Relaxed structures from a DFT study of interstitial H in amorphous In-Zn oxide (In:Zn = 5:1)

They can include metastable forms and reference structures, such as a clean host or a free molecule. Learned potentials proposed many of the starting structures, and made any amorphous part.

A periodic cell (HIn60O102Zn12, charge +1), relaxed in r2SCAN:
175
Lattice="13.3101 0 0 0 13.3101 0 0 0 13.3101" pbc="T T T"
O 12.598 5.602 0.018
O 4.274 7.142 0.023
O 11.323 9.167 0.063
In 2.648 8.66 0.241
In 12.94 10.526 0.204
O 6.793 0.425 0.487
In 5.654 2.277 0.52
In 9.929 2.528 0.503
O 2.929 12.655 0.599
In 8.026 5.189 0.748
Zn 11.24 6.876 0.795
O 9.554 11.788 0.782
O 3.516 2.247 0.894
In 5.786 8.392 0.981
O 8.279 9.062 0.973
O 0.084 1.606 1.148
In 13.163 3.819 1.055
In 3.42 5.462 1.141
O 7.748 3.184 1.33
O 1.257 9.969 1.324
In 2.039 0.955 1.525
In 10.106 10.027 1.674
O 9.517 6.167 1.842
O 6.698 6.418 1.829
O 4.039 9.342 1.821
In 8.283 13.107 1.785
H 7.548 10.595 1.948
O 10.134 0.966 2.007
O 11.172 3.51 1.98
O 2.374 7.192 2.012
In 3.005 11.194 2.031
In 12.101 13.135 1.965
O 11.978 10.98 2.186
O 7.46 11.322 2.596
O 5.486 1.955 2.682
O 0.922 4.608 2.749
O 11.981 6.676 2.7
O 1.037 12.517 2.663
In 8.254 7.759 2.781
O 4.218 4.902 2.938
O 6.361 8.731 3.016
In 0.721 6.711 3.175
In 10.687 5.066 3.32
O 9.935 8.859 3.346
In 7.477 2.756 3.362
In 0.296 10.42 3.408
O 2.109 1.819 3.522
O 4.422 11.915 3.492
In 3.926 3.003 3.626
O 7.632 0.681 3.657
In 6.053 5.705 3.699
In 3.523 8.307 3.726
In 10.836 2.105 3.781
O 2.322 10.138 3.843
O 12.186 0.505 3.931
In 5.467 0.297 3.992
In 6.147 10.524 4.048
O 9.265 3.528 4.172
O 13.268 8.529 4.171
In 0.825 3.374 4.425
In 0.845 0.09 4.57
O 12.095 3.726 4.575
O 6.236 3.841 4.614
O 7.697 6.767 4.605
In 11.362 7.965 4.597
O 2.075 6.924 4.895
O 4.831 6.917 4.852
O 9.616 11.726 5.028
O 10.726 6.008 5.222
O 4.613 9.576 5.235
O 13.069 11.524 5.234
O 4.606 1.705 5.366
O 2.726 3.771 5.397
In 3.284 11.16 5.437
O 6.334 12.287 5.404
O 10.062 1.127 5.51
In 8.262 13.267 5.618
Zn 6.234 7.979 5.748
In 11.324 12.662 5.748
O 2.453 12.988 5.754
O 0.599 1.84 5.944
O 7.154 9.714 5.886
In 3.578 5.606 5.982
O 9.962 8.409 6.139
Zn 9.284 2.96 6.198
Zn 11.865 4.732 6.306
In 8.918 6.515 6.306
In 2.7 1.697 6.36
In 9.122 10.302 6.427
O 7.693 1.778 6.631
In 5.927 2.879 6.571
In 1.544 7.988 6.674
O 1.938 10.059 6.744
Zn 13.173 10.374 6.876
O 12.785 8.261 6.963
O 8.305 4.653 7.111
O 5.087 4.642 7.181
In 6.189 11.03 7.234
O 10.91 3.291 7.29
Zn 12.443 1.894 7.412
O 3.277 7.056 7.396
O 7.152 7.285 7.432
O 11.213 10.727 7.46
O 8.089 11.988 7.512
O 11.889 0.066 7.615
O 13.281 5.021 7.585
O 4.297 11.771 7.591
In 10.897 8.665 8.072
O 10.695 6.485 8.209
O 3.139 1.401 8.278
In 6.483 5.547 8.475
O 8.974 9.492 8.511
In 2.495 10.987 8.549
Zn 7.701 1.357 8.579
O 5.791 1.72 8.602
In 9.761 4.581 8.693
In 12.84 6.683 8.748
O 0.376 10.852 8.868
In 4.562 0.039 9.037
O 0.152 2.114 9.103
O 1.301 7.834 9.052
Zn 12.979 3.901 9.232
In 11.929 12.001 9.184
In 7.304 8.376 9.287
O 6.456 10.309 9.3
In 3.429 7.476 9.41
O 8.565 2.886 9.545
In 8.499 11.342 9.575
O 3.459 9.566 9.725
O 8.287 5.689 9.806
O 5.578 7.192 9.824
O 8.533 0.191 9.866
In 1.864 1.38 9.911
O 12.02 8.446 9.925
O 2.718 12.565 9.944
Zn 5.014 2.722 10.147
O 11.084 3.666 10.08
O 5.783 4.466 10.146
In 10.106 1.75 10.406
In 0.672 9.264 10.449
O 13.076 5.434 10.498
O 10.59 10.951 10.574
O 11.544 0.254 10.692
O 5.489 12.55 10.746
O 3.281 2.57 10.823
O 3.063 6.088 10.913
In 4.972 10.435 11.026
In 7.601 3.932 11.134
O 8.541 8.636 11.074
In 10.626 8.824 11.411
Zn 8.572 6.722 11.462
In 7.163 0.209 11.724
O 6.389 2.23 11.73
In 5.043 5.899 11.669
O 0.46 10.933 11.668
O 8.173 11.585 11.69
O 1.375 0.712 11.847
In 11.317 4.864 11.796
In 1.169 6.014 11.928
In 2.252 12.08 12.004
O 10.399 6.785 12.158
O 1.118 8.074 12.198
In 10.207 12.363 12.178
O 9.402 1.072 12.336
In 12.774 1.074 12.317
O 7.104 5.796 12.307
O 3.345 10.349 12.384
O 9.29 4.13 12.531
O 6.036 9.347 12.451
Zn 3.103 3.199 12.559
Zn 7.862 9.875 12.559
O 11.844 2.889 12.669
O 4.759 4.312 13.147
O 1.812 4.532 13.296
O 12.123 12.591 13.253

A periodic cell (HIn60O102Zn12, charge +1), relaxed in HSE06:
175
Lattice="13.3101 0 0 0 13.3101 0 0 0 13.3101" pbc="T T T"
O 12.587 5.551 0.025
O 4.272 7.163 0.03
In 2.633 8.68 0.241
In 12.938 10.568 0.215
O 6.81 0.427 0.477
In 5.66 2.257 0.518
In 9.95 2.519 0.501
O 2.873 12.624 0.607
O 3.552 2.17 0.784
In 7.995 5.169 0.759
Zn 11.194 6.748 0.821
O 9.548 11.809 0.785
In 5.752 8.424 0.986
O 8.293 9.069 0.966
O 0.121 1.619 1.133
In 13.168 3.806 1.067
In 3.433 5.487 1.133
O 7.706 3.184 1.342
O 1.237 9.973 1.33
In 2.066 0.967 1.521
In 10.104 10.039 1.642
O 6.692 6.426 1.834
O 4.004 9.35 1.828
In 8.278 13.109 1.787
O 9.49 6.117 1.866
O 10.131 0.971 2.011
O 11.179 3.493 1.988
O 2.368 7.192 2.033
H 7.548 10.606 1.967
In 12.113 13.147 1.969
In 2.978 11.197 2.057
O 11.97 10.996 2.191
O 7.453 11.334 2.606
O 5.459 1.939 2.691
O 11.969 6.637 2.708
O 1.022 12.535 2.667
O 0.889 4.614 2.765
In 8.235 7.763 2.751
O 4.227 4.892 2.912
O 6.362 8.759 2.991
In 0.711 6.712 3.181
In 10.686 5.028 3.338
O 9.925 8.846 3.291
In 7.467 2.746 3.361
In 0.271 10.417 3.415
O 2.144 1.855 3.491
O 4.426 11.912 3.487
O 7.619 0.683 3.656
In 3.955 3.024 3.664
In 6.04 5.716 3.694
In 3.488 8.31 3.728
In 10.832 2.089 3.789
O 12.183 0.502 3.93
O 2.291 10.148 3.855
In 5.452 0.294 4
In 6.134 10.531 4.047
O 13.214 8.524 4.144
O 9.262 3.5 4.166
In 0.838 3.364 4.414
In 11.316 7.946 4.539
In 0.839 0.078 4.568
O 12.105 3.704 4.587
O 6.234 3.848 4.595
O 7.679 6.79 4.592
O 4.814 6.909 4.85
O 2.063 6.955 4.907
O 9.608 11.717 5.066
O 10.71 6.004 5.213
O 4.593 9.57 5.197
O 13.07 11.528 5.24
O 4.618 1.718 5.379
O 2.733 3.784 5.404
In 3.274 11.145 5.445
O 6.333 12.295 5.401
O 10.057 1.105 5.506
In 8.257 13.266 5.614
Zn 6.233 7.981 5.737
In 11.319 12.646 5.749
O 2.489 12.994 5.683
O 0.631 1.825 5.916
O 7.131 9.73 5.9
In 3.582 5.61 6.001
O 9.963 8.406 6.122
Zn 9.295 2.95 6.205
In 2.711 1.679 6.348
Zn 11.866 4.735 6.314
In 8.903 6.519 6.283
In 9.108 10.291 6.444
O 7.69 1.783 6.634
In 5.937 2.887 6.568
In 1.551 7.99 6.695
O 1.952 10.056 6.77
Zn 13.18 10.379 6.9
O 12.821 8.267 7.015
O 8.335 4.673 7.114
O 5.126 4.655 7.174
In 6.198 11.055 7.245
O 10.918 3.289 7.296
Zn 12.46 1.876 7.413
O 3.232 7.014 7.431
O 7.161 7.285 7.436
O 11.222 10.712 7.467
O 8.09 11.99 7.515
O 11.909 0.045 7.599
O 13.277 5.05 7.596
O 4.303 11.762 7.594
In 10.903 8.654 8.054
O 10.723 6.493 8.233
O 3.118 1.348 8.257
In 6.503 5.556 8.492
O 8.987 9.491 8.508
Zn 7.687 1.372 8.594
O 5.772 1.71 8.601
In 2.509 10.959 8.58
In 9.777 4.588 8.692
In 12.857 6.699 8.769
O 0.385 10.861 8.895
In 4.556 0.028 9.034
O 0.181 2.138 9.077
O 1.312 7.854 9.113
Zn 12.984 3.917 9.227
In 11.926 12 9.178
In 7.306 8.393 9.276
O 6.487 10.323 9.3
In 3.442 7.484 9.427
O 8.584 2.883 9.553
In 8.506 11.352 9.577
O 3.557 9.559 9.681
O 8.306 5.664 9.814
O 5.602 7.19 9.82
O 8.517 0.194 9.877
In 1.87 1.384 9.897
O 12 8.459 9.932
O 2.734 12.547 9.947
Zn 5.017 2.734 10.148
O 11.084 3.673 10.088
O 5.807 4.47 10.152
In 10.104 1.75 10.422
O 13.091 5.442 10.513
In 0.625 9.262 10.481
O 10.574 10.983 10.553
O 11.545 0.265 10.68
O 5.491 12.55 10.74
O 3.263 2.604 10.783
O 3.094 6.102 10.921
In 4.98 10.449 11.03
In 7.614 3.922 11.136
O 8.54 8.616 11.065
In 10.609 8.826 11.404
Zn 8.591 6.703 11.463
In 7.16 0.202 11.719
O 6.401 2.228 11.733
In 5.061 5.898 11.676
O 0.469 10.925 11.688
O 8.177 11.587 11.689
O 1.353 0.689 11.798
In 11.326 4.849 11.797
In 1.197 6.011 11.917
In 2.25 12.077 11.996
O 10.417 6.782 12.18
O 1.128 8.055 12.209
In 10.202 12.362 12.181
O 9.42 1.07 12.339
In 12.777 1.069 12.308
O 7.116 5.78 12.31
O 3.326 10.338 12.344
Zn 3.119 3.227 12.534
O 6.021 9.38 12.474
O 9.289 4.119 12.553
Zn 7.856 9.869 12.551
O 11.84 2.865 12.669
O 4.757 4.332 13.148
O 1.829 4.559 13.303
O 11.295 9.301 13.303
O 12.115 12.616 13.262

A periodic cell (HIn60O102Zn12, charge +1), relaxed in r2SCAN:
175
Lattice="13.3101 0 0 0 13.3101 0 0 0 13.3101" pbc="T T T"
O 12.504 5.518 0.081
O 11.066 9.262 0.103
O 12.101 12.634 0.105
In 2.562 8.702 0.179
In 12.791 10.479 0.374
O 6.7 0.36 0.484
In 5.636 2.232 0.521
In 9.856 2.498 0.536
O 2.929 12.542 0.541
O 3.541 2.112 0.714
In 7.977 5.157 0.779
Zn 11.131 6.971 0.785
In 5.78 8.443 0.937
O 8.043 8.8 0.881
O 9.691 11.977 0.915
O 0.265 1.791 1.011
In 13.27 3.846 1.132
In 3.466 5.468 1.058
O 7.681 3.15 1.325
O 2.016 6.981 1.351
O 1.189 9.952 1.427
In 2.077 0.898 1.508
In 9.608 10.106 1.748
O 9.499 6.116 1.847
O 3.938 9.273 1.753
O 6.639 6.342 1.899
In 8.073 13.036 1.866
O 11.226 3.469 1.953
O 9.876 1.056 2.136
In 3.015 11.192 2.103
In 11.421 12.859 2.055
O 11.873 10.823 2.357
O 11.997 6.806 2.626
O 5.414 1.961 2.702
O 7.843 11.158 2.683
O 1.298 12.462 2.738
O 0.897 4.705 2.817
In 8.141 7.653 2.782
O 4.165 4.988 2.947
In 0.787 6.823 2.981
O 6.131 8.674 3.102
In 10.746 5.061 3.269
O 9.782 8.789 3.273
In 7.468 2.748 3.371
O 4.567 11.869 3.438
O 2.111 1.92 3.462
In 0.361 10.474 3.466
O 7.534 0.697 3.735
In 3.942 3.076 3.695
O 12.163 0.454 3.794
In 10.872 2.136 3.8
In 6.014 5.702 3.796
In 3.929 8.477 3.829
O 2.42 10.08 3.954
In 6.393 10.595 4.027
In 5.396 0.329 4.094
O 9.26 3.544 4.153
O 0.015 8.532 4.323
In 0.818 3.427 4.441
In 11.315 8.006 4.402
In 0.853 0.155 4.497
O 2.317 7.059 4.519
O 6.197 3.823 4.628
O 12.091 3.762 4.599
O 7.718 6.75 4.658
O 10.756 6.056 5.114
O 4.931 6.944 5.068
O 9.705 11.765 5.051
O 13.149 11.589 5.271
O 4.606 1.779 5.44
O 2.698 3.828 5.429
O 4.792 9.736 5.391
O 10.107 1.154 5.521
In 3.37 11.249 5.48
O 6.358 12.313 5.451
O 2.556 13.097 5.595
In 8.298 13.272 5.646
Zn 6.423 8.006 5.791
In 11.391 12.708 5.773
O 0.58 1.842 5.906
O 7.319 9.73 5.868
In 3.549 5.652 6.022
In 1.463 8.193 6.078
O 10.111 8.475 6.069
Zn 9.281 2.973 6.181
In 9.018 6.526 6.337
In 2.679 1.735 6.378
Zn 11.828 4.885 6.358
In 9.255 10.338 6.482
In 5.97 2.918 6.637
O 7.724 1.777 6.682
O 1.948 10.143 6.734
Zn 13.239 10.475 7.002
O 8.217 4.621 7.12
O 10.908 3.353 7.249
O 5.052 4.683 7.224
O 12.999 8.267 7.185
In 6.216 10.995 7.201
O 2.759 6.995 7.342
Zn 12.401 1.964 7.415
O 7.231 7.29 7.472
O 11.318 10.721 7.509
O 8.156 11.981 7.503
O 11.937 0.106 7.641
O 13.266 5.116 7.633
O 4.329 11.832 7.551
O 10.507 6.437 7.952
In 10.998 8.554 8.034
O 3.152 1.404 8.281
In 6.547 5.528 8.466
O 9.102 9.46 8.53
Zn 7.768 1.353 8.637
O 5.831 1.759 8.647
In 2.555 10.94 8.587
In 9.739 4.569 8.676
In 0.026 6.815 8.79
In 4.601 0.051 9.004
O 0.175 2.215 9.042
O 0.439 10.929 8.987
In 3.522 7.568 9.224
In 11.942 12.05 9.22
Zn 12.994 4 9.265
In 7.372 8.396 9.266
O 3.92 9.599 9.335
O 6.597 10.349 9.277
O 1.528 8.033 9.499
O 8.655 2.85 9.632
In 8.555 11.349 9.579
O 8.301 5.661 9.846
O 5.569 7.176 9.78
O 8.551 0.155 9.912
In 1.859 1.442 9.883
O 12.035 8.394 9.921
O 2.772 12.556 9.944
O 11.126 3.786 10.043
Zn 4.99 2.728 10.176
O 5.798 4.473 10.151
H 2.985 5.046 10.426
O 13.169 5.514 10.544
In 10.24 1.861 10.615
In 0.553 9.403 10.628
O 10.618 10.954 10.583
O 3.159 2.902 10.66
O 5.534 12.569 10.716
O 11.573 0.245 10.765
O 3.065 5.954 10.787
In 4.973 10.497 10.932
In 7.6 3.905 11.148
O 8.518 8.602 11.077
In 10.614 8.85 11.385
Zn 8.604 6.698 11.492
In 5.12 5.928 11.649
In 7.21 0.198 11.73
O 6.356 2.216 11.73
O 1.398 0.733 11.782
In 11.287 4.852 11.814
O 0.281 11.037 11.842
O 8.243 11.55 11.774
O 3.086 10.175 11.984
In 2.173 12.069 11.973
In 0.977 6.113 12.208
O 10.432 6.801 12.163
In 10.238 12.369 12.185
O 7.122 5.807 12.332
O 0.849 8.151 12.341
O 9.292 1.021 12.388
In 12.83 1.044 12.446
O 11.564 2.689 12.459
Zn 3.059 3.161 12.513
O 5.926 9.512 12.451
Zn 7.792 9.828 12.507
O 9.259 4.133 12.562
O 4.742 4.315 13.099
O 4.325 7.176 13.219
O 1.79 4.489 13.252

A periodic cell (HIn60O102Zn12, charge +1), relaxed in HSE06:
175
Lattice="13.3101 0 0 0 13.3101 0 0 0 13.3101" pbc="T T T"
O 12.529 5.451 0.045
O 12.078 12.671 0.119
In 2.547 8.724 0.216
In 12.774 10.549 0.377
O 6.703 0.345 0.482
In 5.646 2.202 0.53
In 9.869 2.48 0.537
O 2.887 12.554 0.53
O 3.572 2.087 0.665
In 7.952 5.119 0.795
Zn 11.115 6.75 0.82
O 0.333 1.846 0.93
In 5.763 8.526 0.929
O 8.01 8.797 0.868
O 9.668 12.003 0.945
In 3.516 5.529 1.085
In 13.305 3.862 1.163
O 7.669 3.124 1.335
O 1.16 9.982 1.414
In 2.096 0.924 1.498
O 2.15 7.072 1.531
In 9.559 10.108 1.702
O 3.94 9.345 1.75
O 9.486 6.044 1.87
O 6.661 6.292 1.941
In 8.053 13.033 1.877
O 11.249 3.454 1.955
O 9.867 1.066 2.147
In 2.998 11.231 2.106
In 11.379 12.849 2.068
O 11.878 10.839 2.363
O 12.004 6.75 2.626
O 5.403 1.95 2.716
O 7.81 11.155 2.682
O 1.308 12.496 2.733
O 0.885 4.718 2.85
In 8.12 7.636 2.765
O 4.186 4.967 2.956
In 0.788 6.827 3.02
O 6.118 8.666 3.073
O 9.789 8.751 3.181
In 10.743 5.014 3.299
O 2.121 1.952 3.439
In 7.474 2.734 3.372
O 4.562 11.89 3.433
In 0.348 10.464 3.46
O 7.528 0.695 3.738
In 3.946 3.076 3.703
O 12.16 0.445 3.783
In 10.879 2.115 3.811
In 6.02 5.69 3.822
In 3.89 8.473 3.797
O 2.395 10.094 3.937
In 6.362 10.588 4.018
In 5.393 0.33 4.105
O 9.27 3.511 4.155
O 13.289 8.524 4.312
In 11.286 7.992 4.361
In 0.85 0.143 4.493
In 0.836 3.425 4.453
O 12.104 3.736 4.606
O 6.231 3.812 4.632
O 2.299 7.079 4.568
O 7.714 6.772 4.666
O 10.743 6.053 5.106
O 4.914 6.939 5.05
O 9.696 11.758 5.072
O 4.764 9.729 5.327
O 13.149 11.593 5.26
O 4.605 1.785 5.444
O 2.707 3.836 5.444
O 6.362 12.315 5.442
O 10.111 1.13 5.522
In 3.357 11.236 5.467
O 2.568 13.091 5.566
In 8.297 13.271 5.646
Zn 6.406 8.004 5.788
In 11.386 12.682 5.775
O 0.609 1.826 5.884
O 7.283 9.742 5.878
In 3.56 5.655 6.045
O 10.108 8.482 6.04
In 1.466 8.187 6.117
Zn 9.286 2.958 6.189
In 9.012 6.534 6.339
In 2.687 1.711 6.376
Zn 11.818 4.882 6.355
In 9.233 10.326 6.477
In 5.971 2.917 6.632
O 7.717 1.776 6.686
O 1.956 10.139 6.739
Zn 13.243 10.482 7.007
O 8.23 4.636 7.134
O 5.085 4.687 7.221
O 13.01 8.272 7.203
In 6.232 11.03 7.205
O 10.912 3.35 7.255
Zn 12.411 1.936 7.414
O 2.789 7.001 7.362
O 7.223 7.288 7.481
O 11.32 10.71 7.496
O 8.16 11.983 7.496
O 11.957 0.077 7.627
O 13.252 5.153 7.625
O 4.339 11.82 7.553
O 10.485 6.457 7.949
In 10.994 8.564 8.011
O 3.128 1.361 8.278
In 6.562 5.531 8.483
O 9.098 9.461 8.509
O 5.802 1.753 8.647
In 2.557 10.935 8.588
Zn 7.744 1.369 8.653
In 9.74 4.571 8.674
In 0.007 6.827 8.797
In 4.591 0.039 9.01
O 0.203 2.241 9.011
O 0.444 10.918 8.999
Zn 12.97 4.01 9.227
In 3.525 7.567 9.244
In 7.365 8.414 9.25
In 11.946 12.041 9.215
O 6.6 10.356 9.266
O 3.895 9.594 9.365
O 1.522 7.998 9.533
In 8.552 11.361 9.571
O 8.667 2.84 9.651
O 5.576 7.181 9.787
O 8.503 0.148 9.918
In 1.864 1.48 9.882
O 8.32 5.634 9.864
O 12.027 8.405 9.919
O 2.802 12.519 9.95
O 11.115 3.79 10.039
Zn 5.005 2.741 10.192
O 5.819 4.484 10.166
H 3.042 5.041 10.419
O 13.158 5.511 10.528
O 10.588 10.985 10.526
In 10.231 1.849 10.639
O 3.165 2.91 10.673
In 0.562 9.379 10.65
O 5.535 12.569 10.716
O 11.556 0.238 10.755
O 3.098 5.944 10.783
In 4.943 10.521 10.937
O 8.53 8.572 11.046
In 7.612 3.899 11.156
In 10.607 8.873 11.362
Zn 8.637 6.681 11.503
In 7.213 0.186 11.734
O 1.345 0.69 11.707
O 6.371 2.219 11.748
In 5.151 5.946 11.668
In 11.282 4.828 11.803
O 0.288 11.011 11.842
O 8.256 11.542 11.773
O 3.08 10.183 12.012
In 2.162 12.065 11.962
In 1.002 6.082 12.139
O 10.467 6.813 12.206
In 10.235 12.337 12.195
O 7.148 5.795 12.343
O 9.292 0.998 12.396
In 12.82 1.045 12.431
O 11.531 2.658 12.428
O 0.902 8.097 12.355
O 5.918 9.55 12.435
Zn 3.094 3.233 12.53
Zn 7.788 9.803 12.458
O 9.264 4.122 12.582
O 4.752 4.357 13.114
O 4.36 7.207 13.234
O 1.839 4.576 13.293
O 10.973 9.548 13.285

A periodic cell (HIn60O102Zn12, charge +1), relaxed in r2SCAN:
175
Lattice="13.3101 0 0 0 13.3101 0 0 0 13.3101" pbc="T T T"
O 12.539 5.536 0.023
O 4.295 7.289 0.056
O 11.009 9.25 0.118
O 12.065 12.632 0.15
In 2.466 8.812 0.358
In 12.709 10.483 0.394
O 6.655 0.315 0.476
In 5.628 2.206 0.532
In 9.852 2.473 0.529
O 2.888 12.609 0.536
In 7.968 5.108 0.747
O 3.531 2.213 0.788
Zn 11.166 6.909 0.75
O 7.998 8.798 0.839
O 0.305 1.904 0.947
In 5.78 8.727 0.93
O 9.647 11.945 0.927
In 13.287 3.941 1.115
In 3.49 5.505 1.168
O 7.69 3.093 1.304
In 2.057 0.96 1.508
O 1.103 10.024 1.467
O 3.983 9.548 1.68
O 9.506 6.098 1.798
In 9.54 10.071 1.752
O 11.231 3.461 1.93
O 6.653 6.188 1.945
In 8.031 13.008 1.86
O 2.474 7.277 1.999
O 9.853 1.04 2.138
In 2.962 11.316 2.15
In 11.352 12.813 2.102
O 11.806 10.784 2.396
O 12.02 6.78 2.619
O 7.726 11.115 2.645
O 5.424 1.925 2.71
In 8.083 7.577 2.74
O 1.245 12.503 2.742
O 0.966 4.724 2.798
O 4.178 4.919 3.002
O 6.073 8.606 3.034
In 0.78 6.81 3.124
In 10.723 5.052 3.243
O 9.704 8.74 3.266
In 7.482 2.725 3.355
O 2.096 1.9 3.486
In 0.308 10.45 3.501
O 4.495 11.903 3.508
O 7.544 0.672 3.728
In 3.94 3.019 3.717
In 3.769 8.359 3.692
O 12.141 0.438 3.798
In 10.882 2.13 3.79
In 6.018 5.635 3.854
O 2.365 10.048 3.919
In 6.299 10.533 4.015
In 5.418 0.315 4.112
O 9.271 3.532 4.134
In 0.844 3.437 4.438
In 11.279 8.001 4.37
O 13.285 8.521 4.37
In 0.822 0.143 4.523
O 12.115 3.772 4.547
O 6.222 3.744 4.657
O 7.69 6.75 4.666
O 2.192 6.916 4.75
O 4.859 6.911 5.019
O 9.694 11.746 5.025
O 10.747 6.046 5.1
O 4.72 9.647 5.277
O 13.107 11.573 5.286
O 6.363 12.281 5.442
O 10.104 1.143 5.516
O 4.566 1.716 5.455
O 2.698 3.783 5.469
In 3.338 11.195 5.455
In 8.297 13.26 5.633
O 2.466 13.028 5.691
Zn 6.33 7.98 5.772
In 11.362 12.689 5.806
O 0.548 1.84 5.898
O 7.253 9.706 5.859
In 3.517 5.635 6.081
O 10.108 8.473 6.07
Zn 9.272 2.972 6.167
In 1.467 8.13 6.244
Zn 11.855 4.849 6.298
In 9.031 6.548 6.326
In 2.635 1.698 6.405
In 9.2 10.315 6.436
In 5.927 2.844 6.65
O 7.723 1.765 6.666
O 1.923 10.12 6.739
Zn 13.211 10.454 7.001
O 8.294 4.64 7.091
O 10.931 3.337 7.21
O 5.084 4.655 7.187
In 6.218 11.005 7.201
O 12.976 8.3 7.252
Zn 12.397 1.935 7.402
O 7.246 7.286 7.43
O 2.84 6.999 7.458
O 11.287 10.733 7.514
O 4.314 11.79 7.54
O 8.154 11.976 7.487
O 13.279 5.098 7.581
O 11.918 0.087 7.67
O 10.604 6.464 8.002
In 10.958 8.614 8.059
O 3.171 1.419 8.302
In 6.592 5.5 8.402
O 9.044 9.466 8.498
Zn 7.794 1.302 8.608
O 5.852 1.685 8.63
In 9.797 4.559 8.647
In 2.519 10.955 8.568
In 13.115 6.766 8.789
In 4.587 0.018 8.987
O 0.216 2.169 9.008
O 0.424 10.863 9.019
Zn 13.028 3.948 9.197
In 7.316 8.383 9.242
In 11.944 12.016 9.247
O 6.549 10.341 9.263
In 3.485 7.53 9.369
O 3.8 9.574 9.391
O 8.709 2.793 9.577
In 8.54 11.328 9.568
O 5.623 7.088 9.724
O 1.402 7.766 9.69
O 8.333 5.591 9.814
O 8.536 0.117 9.913
In 1.873 1.409 9.911
O 11.159 3.753 10.014
O 5.875 4.332 10.04
O 12.008 8.399 9.952
O 2.769 12.53 9.951
Zn 5.013 2.621 10.184
O 13.162 5.425 10.515
In 10.27 1.833 10.607
O 10.588 10.927 10.587
In 0.579 9.331 10.688
O 5.515 12.569 10.715
O 11.568 0.199 10.783
O 3.232 2.723 10.787
In 4.9 10.528 10.913
O 8.512 8.551 11.026
In 7.674 3.83 11.101
O 3.259 6.418 11.177
Zn 8.61 6.646 11.443
In 10.591 8.826 11.404
In 5.185 5.684 11.506
In 7.201 0.176 11.728
O 6.378 2.204 11.749
O 1.327 0.664 11.764
In 11.331 4.829 11.79
O 8.226 11.526 11.767
In 1.196 6.155 11.898
O 0.231 10.978 11.859
O 3.035 10.166 12.027
In 2.119 12.045 11.992
O 10.427 6.769 12.133
In 10.211 12.347 12.191
O 7.125 5.747 12.281
O 5.922 9.479 12.329
O 9.273 0.994 12.381
O 11.524 2.649 12.417
H 3.919 7.26 12.438
Zn 7.798 9.778 12.419
In 12.802 1.031 12.478
O 9.272 4.106 12.544
O 0.867 8.103 12.513
Zn 3.07 3.269 12.563
O 4.759 4.366 13.141
O 1.87 4.7 13.296
